Relaxed structures: amorphous C69H31 at 2.816 g/cm³

A learned potential made each cell by melting and quenching, and DFT then relaxed it at 0 K.

A cell of the glass, at a fixed density (C89H40), relaxed in r2SCAN+rVV10:
129
Lattice="8.6807 0 0 0 8.6807 0 0 0 8.6807" pbc="T T T"
H 5.761 4.205 0.177
H 3.932 5.082 0.168
C 2.657 6.686 0.174
C 0.298 7.444 0.223
C 2.872 5.22 0.37
C 0.178 6.003 0.367
C 4.994 6.769 0.353
H 6.98 6.458 0.488
C 6.703 8.679 0.527
C 6.43 1.531 0.665
C 7.901 2.052 0.8
C 1.635 7.51 0.844
C 3.66 0.071 0.877
H 5.874 8.162 0.945
C 2.201 0.186 0.964
C 6.181 4.67 1.022
C 6.083 6.146 1.036
C 3.851 7.295 1.029
C 1.98 2.615 1.09
C 4.389 2.733 1.147
C 7.615 4.313 1.096
C 8.085 8.27 1.15
C 1.449 1.222 1.261
H 1.172 3.272 1.315
C 8.662 0.98 1.493
C 8.543 5.375 1.647
H 4.125 0.611 1.671
C 5.432 2.091 1.687
C 7.876 3.097 1.845
C 2.682 4.8 1.763
H 1.57 7.106 1.828
C 3.171 3.267 1.868
H 5.657 4.263 1.853
H 5.876 0.183 2.27
H 0.183 3.184 2.252
C 1.262 5.02 2.344
C 6.23 6.279 2.518
H 4.468 5.111 2.59
C 3.864 7.062 2.573
C 8.181 7.606 2.561
C 3.531 5.601 2.743
H 1.402 6.023 2.746
C 7.714 6.168 2.744
H 0.543 7.681 2.838
H 5.885 5.352 2.914
C 8.164 1.213 2.98
C 7.274 2.473 3.043
H 2 8.185 2.97
C 5.788 2.265 3.102
H 3.428 0.344 3.289
C 5.343 7.223 3.304
C 6.016 8.576 3.286
H 1.605 1.753 3.375
C 3.462 3.057 3.381
C 2.987 8.041 3.362
C 7.527 8.597 3.457
H 3.29 2.008 3.607
C 1.242 4.249 3.589
C 4.944 3.334 3.683
C 0.689 1.451 3.842
H 7.554 3.014 3.921
C 5.558 1.094 4.017
C 7.786 5.322 3.991
C 2.551 3.921 4.225
C 3.149 5.33 4.173
H 4.548 1.058 4.362
C 5.386 4.355 4.437
C 0.279 4.638 4.398
H 1.234 6.403 4.364
C 6.784 4.679 4.749
C 8.173 8.274 4.74
C 5.125 6.771 4.767
C 2.8 7.672 4.793
C 0.698 0.428 4.926
H 6.203 1.293 4.861
C 4.449 5.372 4.927
C 2.194 6.323 4.856
C 0.343 1.922 5.177
H 7.954 2.054 5.304
C 7.729 7.229 5.44
C 4.097 7.592 5.494
H 2.532 0.868 5.631
H 3.708 1.7 5.578
C 1.946 8.651 5.57
C 2.442 3.481 5.698
C 6.311 6.995 5.665
H 4.464 8.579 5.682
C 0.19 4.269 5.791
C 1.012 2.985 6.046
C 7.412 4.222 5.961
H 4.503 3.104 6.059
H 5.932 1.054 6.178
C 3.555 2.588 6.161
C 1.948 5.89 6.31
H 8.007 0.793 6.417
C 4.078 5.299 6.394
C 2.707 4.685 6.626
C 0.594 5.514 6.631
C 8.422 6.706 6.634
C 3.918 6.811 6.772
H 4.874 4.853 6.942
C 6.145 7.257 7.007
C 1.764 8.164 7.005
H 4.707 0.409 7.206
C 5.702 0.818 7.194
C 7.054 4.323 7.232
C 8.043 0.256 7.32
H 7.622 6.367 7.29
C 2.559 6.939 7.302
H 1.124 1.386 7.386
C 0.342 7.833 7.424
C 0.957 2.43 7.488
H 6.095 4.68 7.5
C 3.326 2.271 7.619
H 6.466 2.672 7.562
H 2.091 0.246 7.682
H 3.165 1.22 7.702
C 5.009 6.934 7.702
C 6.704 8.483 7.698
H 4.597 3.729 8.027
H 8.318 0.942 8.06
C 5.796 1.993 8.064
C 2.138 4.409 8.059
C 0.63 5.039 8.054
C 8.463 2.717 8.29
C 2.149 2.942 8.272
C 8.075 4.084 8.3
C 4.511 2.708 8.368
H 4.119 0.399 8.65

A cell of the glass, at a fixed density (C89H40), relaxed in r2SCAN+rVV10:
129
Lattice="8.6807 0 0 0 8.6807 0 0 0 8.6807" pbc="T T T"
C 3.102 0.374 0.101
C 1.501 2.432 0.208
C 2.991 2.773 0.152
C 2.565 5.326 0.283
C 0.785 3.675 0.519
H 7.603 2.613 0.61
C 7.924 3.641 0.593
C 4.799 4.477 0.607
C 0.532 7.664 0.589
C 6.644 7.935 0.634
C 5.051 1.327 0.747
C 3.392 4.122 0.672
C 3.603 1.561 0.825
C 7.007 6.479 0.818
C 3.08 7.798 0.884
H 1.465 1.784 1.066
C 7.942 7.565 1.295
C 5.511 8.619 1.279
H 0.056 1.474 1.362
H 0.23 5.751 1.414
C 1.723 7.646 1.474
C 2.599 4.817 1.695
C 5.214 5.174 1.728
H 1.723 6.595 1.706
H 3.263 1.519 1.842
C 1.307 4.119 1.843
C 7.542 4.331 1.945
C 6.606 5.543 1.882
C 4.348 7.846 1.932
C 5.819 1.175 2.014
H 4.624 6.767 2.041
C 0.28 5.075 2.244
C 8.436 1.503 2.393
C 7.001 1.911 2.438
H 2.339 2.415 2.548
C 6.694 3.239 2.691
C 7.895 7.84 2.75
C 1.566 8.26 2.787
H 2.319 0.343 2.942
C 1.62 3.14 2.887
C 4.621 4.547 2.859
H 6.912 8.238 2.965
C 0.175 0.198 3.051
C 4.894 1.138 3.076
C 3.214 4.946 3.125
C 5.38 3.488 3.243
C 4.268 8.654 3.228
C 0.393 2.512 3.318
C 6.725 6.029 3.271
H 8.369 3.307 3.432
H 5.955 6.774 3.392
H 3.612 2.56 3.51
C 0.617 5.888 3.492
C 8.009 6.665 3.677
C 1.8 7.043 3.72
C 4.626 2.344 3.797
H 6.433 5.181 3.831
C 2.224 4.04 3.91
C 3.16 6.244 3.911
H 6.648 0.715 4.295
C 0.186 0.587 4.456
C 1.068 4.847 4.503
C 0.457 1.858 4.601
H 0.31 4.102 4.601
H 2.295 0.947 4.655
H 2.672 3.469 4.698
C 3.982 8.398 4.669
H 7.56 4.526 4.813
H 7.101 2.838 4.904
C 4.276 6.953 4.858
C 8.019 7.12 5.083
C 1.675 7.639 5.093
C 2.647 0.076 5.179
C 6.345 0.408 5.289
C 4.536 2.042 5.254
C 5.614 6.668 5.343
C 3.251 6.042 5.419
C 0.339 8.181 5.358
C 4.885 0.602 5.486
H 3.496 2.181 5.474
H 0.712 2.376 5.499
C 5.961 5.382 5.65
C 6.709 7.665 5.603
C 5.036 4.387 5.672
C 7.348 4.94 5.787
C 6.781 2.727 5.934
C 3.731 4.78 5.918
C 1.087 5.413 5.887
C 5.35 3.007 6.043
C 8.359 5.967 6.038
C 2.028 6.556 6.052
H 2.738 0.398 6.209
H 8.035 1.126 6.327
C 6.998 1.331 6.284
H 0.309 8.492 6.392
H 4.668 0.367 6.52
H 1.137 3.417 6.674
H 8.496 3.581 6.744
C 7.47 3.808 6.728
C 2.974 4.04 6.728
H 1.42 1.48 6.913
C 1.569 4.377 6.887
H 3.211 1.937 6.985
C 7.151 7.626 7.016
H 4.459 7.544 7.169
H 4.586 5.816 7.332
H 2.25 8.14 7.26
C 8.105 6.587 7.354
C 1.995 7.12 7.445
H 8.63 2.241 7.487
C 3.495 2.869 7.46
C 4.991 2.92 7.501
C 6.444 1.02 7.573
H 6.232 5.989 7.708
C 0.813 1.691 7.783
H 3.732 0.27 7.908
C 4.375 6.718 7.852
C 0.627 7.186 8.025
C 6.771 8.424 7.981
H 0.411 0.746 8.14
C 5.554 1.761 8.177
C 7.08 4.253 8.157
C 7.163 5.774 8.207
C 5.599 3.986 8.323
C 1.307 4.763 8.32
H 0.544 5.489 8.352
H 2.105 0.518 8.457
C 3.046 6.667 8.478
H 5.091 6.845 8.63

A cell of the glass, at a fixed density (C89H40), relaxed in r2SCAN+rVV10:
129
Lattice="8.6807 0 0 0 8.6807 0 0 0 8.6807" pbc="T T T"
C 4.626 7.607 0.107
C 0.41 1.887 0.179
C 2.82 2.689 0.433
C 2.161 3.992 0.614
C 4.599 4.923 0.564
C 5.966 7.186 0.611
C 5.176 3.541 0.731
C 6.749 3.603 0.687
C 1.109 6.449 0.694
H 5.984 1.15 0.83
C 2.598 6.3 0.804
C 7.028 5.168 1.01
C 5.692 5.788 1.126
C 0.36 7.637 1.136
C 2.632 8.644 1.093
C 6.894 0.713 1.223
C 3.124 4.99 1.229
C 3.525 7.439 1.175
H 0.531 1.986 1.25
H 4.422 0.915 1.502
H 1.551 3.774 1.485
C 6.566 7.991 1.734
C 3.424 0.964 1.896
C 2.919 2.3 1.872
C 1.381 8.444 1.877
C 7.349 2.971 1.988
H 5.254 2.083 2.139
C 7.922 7.368 2.139
H 1.004 0.724 2.167
H 1.907 2.273 2.246
C 5.091 3.143 2.159
H 8.334 3.404 2.154
H 5.517 5.822 2.174
C 7.752 5.867 2.231
C 7.281 1.515 2.325
H 0.058 5.462 2.352
C 4.173 7.379 2.593
H 0.982 4.523 2.736
C 3.141 4.605 2.712
C 3.777 3.274 2.769
H 1.663 6.606 2.849
H 5.332 0.5 2.877
H 4.352 6.377 2.885
C 5.501 8.125 2.872
C 6.34 3.482 2.988
C 1.747 7.647 3.122
C 3.411 0.646 3.31
H 3.771 5.23 3.323
C 1.797 4.52 3.438
C 7.928 0.873 3.499
H 0.251 1.277 3.545
C 7.029 5.833 3.472
C 3.152 7.925 3.553
C 8.126 7.977 3.6
H 1.638 2.444 3.736
C 6.359 4.755 3.746
H 8.264 3.396 3.962
H 1.692 5.409 4.036
C 6.303 2.493 4.061
C 3.962 2.911 4.231
H 1.677 1.054 4.334
C 3.737 1.474 4.259
C 0.802 7.875 4.27
C 1.586 3.317 4.356
C 7.117 7.036 4.367
C 5.854 7.885 4.37
C 7.197 1.502 4.64
H 0.196 5.37 4.736
C 0.13 3.343 4.894
H 0.849 6.99 4.897
C 5.389 3.12 5.004
C 3.324 7.522 4.985
C 1.344 0.399 5.109
C 5.959 4.541 5.114
H 3.638 5.306 5.053
H 2.738 6.636 5.141
C 2.862 3.352 5.162
C 6.225 0.458 5.26
C 4.783 7.327 5.266
H 5.218 5.241 5.427
C 8.597 4.653 5.493
C 3.614 1.102 5.646
C 8.141 2.181 5.684
C 3.125 4.693 5.773
C 7.399 6.525 5.803
C 2.651 8.641 5.811
C 7.229 5.022 5.953
H 8.058 8.538 6.028
C 5.047 1.032 6.077
H 2.214 5.216 6.061
H 8.441 6.704 6.073
C 0.677 1.323 6.16
C 3.076 2.347 6.27
C 5.446 2.461 6.335
H 0.564 4.841 6.343
C 7.066 0.002 6.401
C 5.238 7.094 6.503
C 6.65 7.322 6.816
C 1.76 2.19 6.879
C 6.989 2.4 6.894
H 1.372 3.187 6.872
H 4.978 0.484 6.995
H 0.389 0.683 6.958
C 3.915 4.421 6.97
C 4.21 2.989 7.123
H 3.395 6.996 7.172
C 2.318 8.269 7.236
H 1.942 7.254 7.319
C 7.059 4.787 7.406
C 7.018 1.04 7.495
H 5.996 4.901 7.544
C 4.353 6.754 7.579
H 0.294 7.916 7.71
H 6.058 0.909 7.942
C 7.366 3.441 7.945
C 4.313 5.308 7.86
C 1.898 1.748 8.299
C 7.124 7.113 8.254
C 2.365 0.364 8.353
C 0.072 3.25 8.367
C 7.658 5.714 8.416
H 2.746 6.18 8.43
C 0.94 4.275 8.508
H 4.604 8.641 8.467
H 4.55 1.596 8.627
C 4.251 2.633 8.558
C 0.437 5.586 8.588
C 8.325 8.076 8.553
C 7.919 0.814 8.677

A cell of the glass, at a fixed density (C89H40), relaxed in r2SCAN+rVV10:
129
Lattice="8.6807 0 0 0 8.6807 0 0 0 8.6807" pbc="T T T"
C 0.005 4.803 0.138
C 3.79 5.739 0.107
C 8.416 6.12 0.052
C 6.114 0.118 0.221
C 7.424 2.445 0.344
H 2.776 1.994 0.468
C 5.901 2.8 0.524
H 5.68 6.662 0.475
C 6.482 7.367 0.504
H 1.688 3.623 0.78
C 1.398 4.658 0.761
H 6.598 4.828 0.85
C 0.685 7.034 0.761
C 0.173 8.44 0.76
C 5.666 4.29 0.904
C 5.247 0.541 1.128
C 1.22 0.816 1.076
H 3.961 5.992 1.13
H 4.105 2.24 1.399
H 3.386 3.824 1.398
C 3.213 7.939 1.39
C 5.131 1.924 1.482
C 8.041 2.518 1.681
H 2.98 6.962 1.737
H 7.425 0.862 1.87
C 0.643 1.928 2.021
H 1.451 2.659 2.03
C 7.028 7.435 1.965
C 4.573 8.234 2.013
C 7.909 8.59 1.962
C 2.154 0.077 2.057
C 1.43 5.239 2.163
H 7.648 5.526 2.155
C 0.795 6.605 2.156
C 3.68 4.113 2.392
H 7.797 4.413 2.422
C 5.157 4.501 2.374
C 5.577 7.156 2.384
C 8.015 6.434 2.545
H 3.091 1.901 2.604
C 7.497 3.437 2.693
H 0.735 4.634 2.704
H 6.62 1.571 2.838
H 3.287 6.085 2.817
C 5.638 2.009 2.911
C 2.756 5.158 2.882
C 5.557 5.893 2.945
C 1.335 7.802 2.933
H 3.567 3.24 3.012
C 2.826 0.972 3.061
C 6 3.464 3.108
C 0.075 8.613 3.213
H 1.458 3.414 3.297
C 4.052 0.17 3.403
C 0.485 1.345 3.469
C 5.084 1.056 4.006
C 7.91 6.51 4.034
H 4.114 6.808 4.015
C 1.824 1.262 4.205
C 7.824 3.286 4.184
C 6.407 6.091 4.218
H 5.928 0.414 4.271
C 1.556 3.71 4.317
C 2.447 4.945 4.331
C 2.061 7.532 4.268
C 3.591 7.71 4.296
C 8.091 7.989 4.391
C 8.233 1.93 4.483
C 6.383 3.65 4.544
H 7.088 8.373 4.506
H 3.873 3.577 4.569
H 5.939 6.93 4.733
C 0.205 4.163 4.823
C 0.217 5.707 4.863
C 1.708 6.159 4.887
C 1.975 2.506 4.99
H 4.455 5.102 5.033
C 1.696 0.093 5.146
C 3.6 4.456 5.116
C 6.436 4.983 5.117
C 4.663 1.832 5.187
C 5.566 2.926 5.535
C 0.215 8.647 5.603
C 8.12 1.257 5.653
C 3.874 7.965 5.75
C 3.496 1.635 5.89
H 4.972 3.71 5.904
H 0.143 3.847 5.862
H 8.594 5.921 5.873
H 4.895 8.313 5.917
H 7.362 7.14 6.087
C 2.881 0.319 6.189
H 4.322 5.993 6.207
H 6.249 0.684 6.321
C 2.172 6.285 6.316
C 2.509 2.629 6.366
C 6.813 5.141 6.404
C 3.624 6.741 6.519
C 3.172 3.983 6.561
C 7.015 1.377 6.705
C 6.322 2.71 6.765
C 6.837 6.587 6.842
H 5.834 6.971 6.752
C 0.392 8.074 6.936
H 0.714 1.681 6.991
H 1.155 4.584 6.981
C 7.128 3.927 7.124
C 2.152 4.988 7.081
C 1.301 7.134 7.15
C 1.505 2.237 7.475
H 4.9 1.602 7.747
H 5.459 5.215 7.726
C 2.892 0.385 7.815
C 5.263 2.602 7.833
H 1.008 3.127 7.803
C 4.151 3.625 7.755
H 3.907 0.72 7.927
C 3.944 6.962 7.957
H 4.893 7.449 7.968
C 7.237 0.917 8.143
C 7.44 7.014 8.142
C 8.21 8.434 8.095
C 7.887 3.716 8.218
C 4.795 4.765 8.439
H 3.408 3.267 8.457
C 2.315 5.452 8.522
C 1.784 6.893 8.501
C 2.062 1.399 8.581
C 2.965 7.817 8.596

A cell of the glass, at a fixed density (C89H40), relaxed in r2SCAN+rVV10:
129
Lattice="8.6807 0 0 0 8.6807 0 0 0 8.6807" pbc="T T T"
H 8.009 1.561 0.035
H 6.682 0.451 0.097
C 7.796 6.26 0.145
C 5.73 3.2 0.317
H 5.177 0.608 0.45
C 4.425 5.095 0.487
C 1.667 3.626 0.588
C 3.419 1.811 0.81
H 2.378 4.403 0.771
C 7.95 3.909 0.881
H 1.071 6.134 0.864
C 3.697 7.493 0.868
H 0.671 1.105 1.132
H 1.761 7.877 1.11
H 7.764 0.26 1.224
H 8.212 2.894 1.178
H 6.33 7.166 1.182
H 4.677 7.861 1.165
C 4.908 3.848 1.286
C 3.676 6.087 1.324
H 0.448 7.919 1.288
H 2.642 5.777 1.389
C 7.366 6.885 1.388
C 2.628 8.141 1.68
C 8.18 8.107 1.731
C 2.687 0.931 1.847
C 4.054 2.724 1.847
H 4.868 0.655 1.929
C 1.306 1.429 1.936
H 7.145 1.719 1.903
C 1.432 2.953 1.945
H 5.544 4.271 2.046
C 7.612 4.575 2.175
H 1.123 5.938 2.449
C 7.454 5.868 2.418
C 5.053 1.519 2.529
H 5.331 6.216 2.494
C 2.779 3.224 2.612
H 6.021 7.688 2.613
H 2.83 4.293 2.711
C 4.275 6.12 2.662
C 6.555 1.606 2.805
H 4.137 5.154 3.08
C 2.416 7.606 3.098
C 0.529 3.341 3.168
C 8.392 8.507 3.165
C 0.844 0.879 3.3
H 5.787 3.44 3.288
C 1.406 6.472 3.349
C 7.82 3.807 3.447
H 1.065 4.213 3.481
C 3.042 1.208 3.633
C 3.71 7.125 3.625
C 6.062 7.962 3.644
C 7.073 0.386 3.705
C 6.535 2.786 3.671
C 4.493 1.109 3.849
H 4.478 3.945 3.849
H 5.797 5.076 3.807
C 7.712 6.239 3.816
C 2.464 2.567 3.935
C 0.139 7.189 3.893
C 2.025 0.129 3.951
C 0.97 2.242 4.017
C 4.7 8.291 4.038
C 8.021 4.928 4.531
C 1.988 5.415 4.498
C 6.517 6.854 4.498
C 5.779 5.622 4.728
C 5.41 2.023 4.874
C 2.769 3.732 4.886
C 4.175 4.077 4.872
C 3.241 6.301 4.857
H 0.635 2.325 5.03
H 4.697 8.202 5.09
C 7.317 0.734 5.182
H 7.968 1.595 5.223
C 4.406 5.466 5.302
C 0.345 7.524 5.33
H 7.095 3.057 5.382
C 0.702 5.114 5.383
C 1.684 8.236 5.368
C 6.895 4.984 5.534
H 3.321 1.179 5.65
C 5.033 3.197 5.692
C 2.792 7.297 5.831
C 6.098 1.195 5.924
C 6.827 7.24 5.948
H 3.61 7.956 5.903
C 7.877 8.287 5.938
C 6.527 3.697 6.03
C 2.18 3.486 6.191
C 0.295 6.29 6.242
H 0.887 1.291 6.315
C 0.955 3.973 6.288
H 4.467 5.465 6.373
C 1.595 0.497 6.524
C 7.415 5.977 6.532
C 5.22 0.19 6.61
C 2.94 1.14 6.659
C 5.687 7.65 6.742
C 4.358 3.059 7.023
C 2.921 2.585 7.108
H 2.933 5.7 7.229
C 2.605 6.738 7.218
C 6.546 1.869 7.264
C 7.235 3.247 7.266
H 4.36 4.086 7.324
C 0.075 3.504 7.358
C 8.136 8.546 7.417
C 3.974 0.365 7.47
C 1.124 6.755 7.486
H 0.438 2.512 7.59
C 0.906 8.332 7.628
C 4.95 6.92 7.693
H 7.712 7.686 7.91
C 5.235 2.306 7.981
C 6.903 5.76 7.955
C 3.656 7.59 8.03
C 7.358 0.954 8.097
C 5.452 5.843 8.294
H 1.62 1.729 8.436
C 2.381 2.491 8.542
H 3.681 4.746 8.465
C 4.462 1.202 8.595
C 6.885 3.686 8.625
C 0.543 5.895 8.63
H 1.257 8.654 8.588
C 0.449 4.302 8.652

A cell of the glass, at a fixed density (C89H40), relaxed in r2SCAN+rVV10:
129
Lattice="8.6807 0 0 0 8.6807 0 0 0 8.6807" pbc="T T T"
C 0.365 5.277 0.25
C 5.861 5.275 0.247
C 4.885 1.734 0.271
C 1.139 2.019 0.539
C 7.988 6.214 0.578
C 3.179 8.416 0.558
C 8.068 0.079 0.693
C 4.791 4.29 0.793
C 1.741 8.194 0.84
C 2.57 2.581 0.851
C 3.46 4.967 0.852
C 0.794 0.657 1.045
C 2.378 4.031 1.039
C 5.249 7.409 1.049
H 6.883 1.783 1.061
H 6.088 0.302 1.178
H 4.924 1.484 1.312
H 8.071 2.9 1.296
H 6.715 3.173 1.346
C 1.01 4.358 1.309
C 6.824 5.621 1.274
C 7.002 0.796 1.427
C 7.887 7.435 1.388
C 0.424 2.973 1.46
C 4.052 7.871 1.479
H 1.511 6.287 1.557
H 3.494 5.679 1.666
C 6.41 7.019 1.8
C 1.466 7.251 2.012
H 3.128 1.063 2.148
C 3.03 2.162 2.227
C 5.065 3.748 2.198
H 0.957 4.872 2.267
C 6.502 3.435 2.373
C 0.84 0.9 2.497
H 8.17 4.57 2.467
C 7.139 4.785 2.472
C 0.07 7.405 2.592
C 4.304 2.637 2.702
C 0.7 2.385 2.8
H 1.786 0.556 2.863
C 7.159 0.755 2.915
H 4.827 4.53 2.912
H 4.515 5.818 2.938
C 3.739 7.691 2.902
C 8.541 0.16 3.214
H 2.642 4.951 3.163
C 6.157 7.059 3.245
C 2.362 7.151 3.182
C 2.057 2.549 3.252
C 6.992 2.289 3.36
H 3.767 8.662 3.404
C 8.497 6.283 3.523
C 4.701 6.731 3.48
C 7.066 5.882 3.647
H 5.306 0.234 3.693
C 8.355 2.603 3.84
C 2.233 5.754 3.777
C 6.298 8.501 3.762
C 4.666 2.249 3.959
H 1.988 7.769 3.985
H 8.372 3.637 4.116
C 0.775 5.488 4.095
C 2.358 2.238 4.539
C 6.025 2.376 4.485
C 0.236 0.344 4.625
H 1.29 0.137 4.739
H 4.853 4.465 4.837
C 3.668 2.021 4.894
H 6.154 3.358 4.929
C 6.709 5.394 4.942
C 4.361 6.461 4.89
C 0.038 1.787 5.055
C 2.958 5.842 5.075
H 8.095 7.176 5.078
H 4.289 8.559 5.083
C 0.352 4.672 5.21
C 6.693 8.658 5.228
C 5.276 5.356 5.321
H 3.172 4.834 5.393
H 1.072 6.739 5.386
C 8.091 8.189 5.46
C 6.386 1.432 5.614
C 1.35 2.249 5.574
C 7.727 4.942 5.712
C 4.553 7.727 5.713
C 1.198 3.717 6.009
H 2.22 4.052 6.019
C 1.906 6.463 5.988
C 7.662 1.988 6.12
H 6.435 6.836 6.121
C 4.033 1.763 6.21
H 7.507 3.048 6.178
C 5.971 7.808 6.181
C 5.275 1.436 6.576
C 2.29 7.681 6.594
H 1.491 5.744 6.672
C 4.981 5.258 6.775
C 1.361 8.62 6.816
C 1.668 1.395 6.897
H 4.286 4.427 6.876
C 3.687 7.695 6.899
C 8.636 8.091 6.876
C 7.404 4.746 7.073
H 0.029 7.035 7.11
C 3.122 1.462 7.315
C 0.827 3.53 7.441
C 7.943 1.582 7.531
H 5.318 3.251 7.595
C 6.187 4.973 7.554
H 2.754 5.093 7.581
C 4.282 6.443 7.577
C 6.203 8.208 7.646
C 0.706 2.095 7.81
C 3.75 0.139 7.868
C 7.718 0.094 7.88
C 5.193 0.686 7.873
H 1.734 3.834 7.962
C 8.402 4.295 8.017
H 7.238 2.166 8.115
C 3.183 5.765 8.305
H 7.615 6.508 8.293
H 1.12 5.788 8.372
C 5.426 6.916 8.423
C 3.574 2.303 8.499
C 4.8 3.132 8.528
H 2.454 6.5 8.549
H 7.817 3.662 8.657
H 1.341 7.674 8.659
